Relaxed point defects in Bi14WO24 (P1)

Each is one defect in a periodic cell, named by the atoms that it adds and removes. Nearby atoms may have rearranged, and its site needn't be the most stable one. Unless it was free, the lattice is the bulk crystal's, which may come from another functional.

Si in place of one Bi atom (Bi27O48SiW2, charge -1), loosely relaxed in r2SCAN:
78
Lattice="-4.4464 4.3533 -8.6187 4.3207 -4.4281 -8.6546 -8.7793 -8.8181 -0.0147" pbc="T T T"
O -1.326 -1.514 -15.912
O -4.148 -2.56 -15.19
O -8.278 -6.767 -14.946
Bi -3.118 -0.841 -14.423
Bi -5.036 -4.399 -14.349
Si -6.955 -7.491 -14.149
O -7.681 -8.686 -13.19
O -1.886 -1.875 -13.056
O -6.43 -6.301 -13.045
O -3.301 -4.748 -13.004
O -6.169 -3.348 -12.914
O -4.71 -0.374 -12.93
O -1.882 1.287 -12.745
Bi -2.237 -3.532 -11.654
Bi -0.465 0.151 -11.661
Bi -5.724 -1.622 -11.55
Bi -5.711 -10.427 -11.536
Bi -7.466 -5.176 -11.544
Bi -3.926 -7.153 -11.356
Bi -3.843 1.803 -11.317
O -3.978 -2.611 -10.724
O -8.212 -2.512 -10.726
O 0.456 -2.532 -10.672
O -8.412 -6.957 -10.638
O -11.571 -5.348 -10.068
O -2.444 -8.095 -10.003
O -5.632 -5.867 -9.979
O -2.896 -5.404 -9.992
O -5.026 0.227 -9.953
O -5.069 -8.535 -9.914
O -2.398 0.754 -9.926
W -8.434 -2.61 -8.952
W 0.426 -2.696 -8.893
Bi -4.438 -4.459 -8.713
Bi -6.434 1.34 -8.657
Bi -4.423 4.322 -8.653
Bi -6.462 -7.419 -8.63
Bi -10.181 -6.481 -8.624
Bi -1.471 -6.478 -8.597
O -8.78 -4.332 -8.602
O -9.736 -1.446 -8.57
Bi -3.431 -0.687 -8.564
Bi -3.447 -9.489 -8.501
O 0.16 -4.42 -8.485
O 2.019 -2.166 -8.287
O -6.881 -2.103 -8.236
O -0.897 -1.691 -8.23
O -11.802 -5.626 -7.459
O -5.541 -5.848 -7.306
O -2.877 -5.319 -7.306
O -5.084 -8.493 -7.177
O -2.44 -8.013 -7.24
O -5.009 0.306 -7.24
O -2.369 0.662 -7.134
O -3.967 -2.544 -6.569
O -8.436 -6.876 -6.51
Bi -3.96 1.844 -5.964
Bi -4.076 -6.865 -5.872
Bi -2.194 -3.482 -5.754
Bi -5.753 -10.291 -5.664
Bi -7.482 -5.124 -5.721
Bi -5.733 -1.585 -5.708
Bi -0.548 0.103 -5.688
O -6.112 -6.272 -4.554
O -3.314 -4.689 -4.449
O -1.763 -1.794 -4.372
O -4.612 -0.361 -4.379
O -4.777 -9.018 -4.251
O -1.708 1.202 -4.322
O -7.66 -9.121 -4.234
O -6.177 -3.148 -4.182
O -8.582 -4.845 -3.878
Bi -6.578 -7.863 -2.963
Bi -2.983 -0.789 -2.977
Bi -4.897 -4.31 -2.95
O -3.845 -2.608 -2.121
O -8.46 -7.117 -1.983
O -1.052 -1.449 -1.317

Si in place of one Bi atom (Bi27O48SiW2, charge +1), loosely relaxed in r2SCAN:
78
Lattice="-4.4464 4.3533 -8.6187 4.3207 -4.4281 -8.6546 -8.7793 -8.8181 -0.0147" pbc="T T T"
O -0.997 -1.542 -15.931
O -4.049 -2.48 -15.287
O -8.794 -7.193 -15.106
Bi -4.897 -4.281 -14.515
Si -7.54 -8.018 -14.408
Bi 0.135 -2.66 -14.275
Bi -3.092 -0.741 -14.343
O -6.578 -6.886 -13.721
O -8.046 -9.087 -13.278
O -6.081 -3.294 -13.088
O -1.89 -1.996 -13.137
O -3.317 -4.797 -13.047
O -9.204 -4.9 -12.929
O -4.632 -0.423 -12.888
O -1.993 1.206 -12.815
Bi -7.312 -5.545 -12.001
Bi -2.283 -3.63 -11.626
Bi -5.73 -1.72 -11.611
Bi -5.702 -10.386 -11.463
Bi -0.683 0.128 -11.513
Bi -3.802 -7.203 -11.422
Bi -3.873 1.919 -11.145
O -8.253 -7.068 -10.81
O -8.014 -3.25 -10.745
O -4.045 -2.706 -10.725
O 0.266 -2.472 -10.678
O -2.377 -8.121 -10.031
O -5.686 -5.857 -9.982
O -2.927 -5.407 -10.029
O -4.986 -8.522 -9.893
O -2.255 0.917 -9.887
O -4.898 0.401 -9.814
O -11.74 -5.329 -9.735
W -8.233 -2.788 -9.02
W 0.404 -2.584 -8.903
O -9.659 -1.725 -8.874
Bi -4.5 -4.459 -8.765
Bi -6.447 -7.424 -8.664
Bi -4.541 -13.062 -8.648
Bi -3.427 -9.461 -8.564
Bi -1.449 -6.388 -8.632
Bi -6.392 1.411 -8.574
O 2.112 -2.237 -8.504
O -6.765 -1.921 -8.504
Bi -3.348 -0.48 -8.469
O -0.023 -4.243 -8.377
Bi -10.212 -6.167 -8.317
O -0.697 -1.39 -8.154
O -8.432 -4.29 -8.072
O -2.375 -7.981 -7.301
O -5.551 -5.893 -7.292
O -2.903 -5.315 -7.329
O -5.041 -8.547 -7.19
O -2.513 1.11 -7.152
O -11.375 -4.515 -7.079
O -5.081 0.239 -7.082
O -3.881 -2.428 -6.566
O -8.533 -6.805 -6.434
Bi -4.002 -6.87 -5.955
Bi -5.717 -1.6 -5.762
Bi -5.96 -10.299 -5.697
Bi -7.4 -5.146 -5.689
Bi -2.183 -3.444 -5.748
Bi -0.592 0.172 -5.57
O -6.096 -6.342 -4.47
O -3.316 -4.678 -4.485
O -4.677 -0.315 -4.403
O -1.783 -1.794 -4.306
O -7.678 -9.056 -4.206
O -1.751 1.189 -4.157
O -6.128 -3.148 -4.062
O -8.681 -4.789 -3.945
Bi -6.513 -7.829 -2.94
Bi -4.819 -4.334 -2.884
Bi -2.978 -0.798 -2.884
O -8.35 -6.989 -1.957
O -3.835 -2.628 -2.038
O -1.219 -1.292 -1.328

Si in place of one Bi atom (Bi27O48SiW2, atomic moments summing to 0.5 μB), loosely relaxed in r2SCAN:
78
Lattice="-4.4464 4.3533 -8.6187 4.3207 -4.4281 -8.6546 -8.7793 -8.8181 -0.0147" pbc="T T T"
O -1.302 -1.497 -15.91
O -4.158 -2.515 -15.172
O -8.348 -6.866 -14.954
Bi -4.996 -4.342 -14.372
Bi -3.097 -0.798 -14.396
Si -7.184 -7.54 -14.017
O -7.766 -8.79 -13.141
O -6.464 -6.4 -13.066
O -3.282 -4.722 -13.019
O -1.871 -1.857 -13.044
O -6.149 -3.366 -12.915
O -4.67 -0.352 -12.884
O -1.897 1.259 -12.78
Bi -5.717 -10.416 -11.552
Bi -7.458 -5.195 -11.559
Bi -2.224 -3.524 -11.649
Bi -0.587 0.131 -11.567
Bi -5.712 -1.624 -11.543
Bi -3.893 -7.148 -11.359
Bi -3.898 1.784 -11.311
O -8.413 -6.968 -10.677
O -8.209 -2.568 -10.703
O -3.968 -2.601 -10.712
O 0.453 -2.507 -10.674
O -11.6 -5.348 -10.052
O -2.422 -8.106 -10.012
O -5.642 -5.863 -9.992
O -2.902 -5.41 -10.001
O -5.045 0.231 -9.954
O -2.403 0.748 -9.956
O -5.036 -8.521 -9.912
W -8.418 -2.653 -8.925
W 0.416 -2.671 -8.894
Bi -13.2 -4.484 -8.667
Bi -4.444 -4.458 -8.722
Bi -6.458 -7.422 -8.638
Bi -10.199 -6.46 -8.609
Bi -1.463 -6.447 -8.603
Bi -3.438 -0.685 -8.55
Bi -6.439 1.353 -8.643
Bi -3.451 -9.464 -8.527
O -8.737 -4.371 -8.525
O 0.153 -4.396 -8.48
O -9.755 -1.553 -8.486
O 2 -2.131 -8.278
O -6.882 -2.112 -8.199
O -0.914 -1.663 -8.244
O -11.75 -5.517 -7.398
O -2.434 -7.995 -7.257
O -5.531 -5.863 -7.315
O -2.872 -5.3 -7.315
O -5.081 -8.501 -7.176
O -5.011 0.321 -7.234
O -2.379 0.709 -7.161
O -3.936 -2.505 -6.578
O -8.441 -6.869 -6.531
Bi -3.963 1.877 -5.952
Bi -4.055 -6.87 -5.888
Bi -2.182 -3.466 -5.766
Bi -5.829 -10.263 -5.655
Bi -7.448 -5.141 -5.732
Bi -5.715 -1.572 -5.703
Bi -0.563 0.116 -5.708
O -6.113 -6.285 -4.543
O -3.302 -4.68 -4.466
O -1.751 -1.783 -4.363
O -4.601 -0.336 -4.378
O -7.607 -9.113 -4.304
O -4.734 -9.055 -4.292
O -1.708 1.219 -4.335
O -6.156 -3.146 -4.168
O -8.672 -4.788 -3.972
Bi -6.568 -7.869 -2.968
Bi -2.977 -0.77 -2.973
Bi -4.861 -4.302 -2.948
O -3.832 -2.593 -2.122
O -8.429 -7.088 -2.038
O -1.058 -1.452 -1.304
